Relaxed surfaces of BiGaS3 (Ama2)

Miller indices refer to the conventional cell with roughly a = 3.9 Å, b = 23.0 Å, c = 6.3 Å. A slab's termination, or an adsorbate's site, needn't be the most stable one. Unless it was free, the lattice is the bulk crystal's, which may come from another functional.

A (010) slab (2 Bi, 2 Ga and 6 S atoms), relaxed in r2SCAN+rVV10:
10
Lattice="3.886 0 0 0 6.2077 0 0 0 22.2102" pbc="T T F"
S 0.972 1.792 7.237
S 2.915 4.943 7.715
Ga 2.915 2.763 8.177
Bi 0.972 6.192 9.237
S 2.915 1.801 10.244
S 0.972 4.904 11.967
Bi 2.915 3.088 12.973
Ga 0.972 5.867 14.033
S 0.972 1.839 14.495
S 2.915 4.896 14.973

A (010) slab (4 Bi, 4 Ga and 12 S atoms), relaxed in r2SCAN+rVV10 with the first 12 atoms held:
20
Lattice="3.886 0 0 0 6.2077 0 0 0 32.8524" pbc="T T F"
S 2.915 1.795 10.262
S 0.972 4.899 11.948
Bi 2.915 3.07 12.972
Ga 0.972 5.879 14.035
S 0.972 1.86 14.555
S 2.915 4.887 14.98
S 0.972 4.887 17.872
S 2.915 1.86 18.298
Ga 2.915 5.879 18.817
Bi 0.972 3.07 19.88
S 2.915 4.899 20.904
S 0.972 1.795 22.59
S 0.972 1.793 7.248
S 2.915 4.937 7.739
Ga 2.915 2.754 8.19
Bi 0.972 6.186 9.253
Bi 2.915 6.186 23.599
Ga 0.972 2.754 24.663
S 0.972 4.937 25.113
S 2.915 1.793 25.605
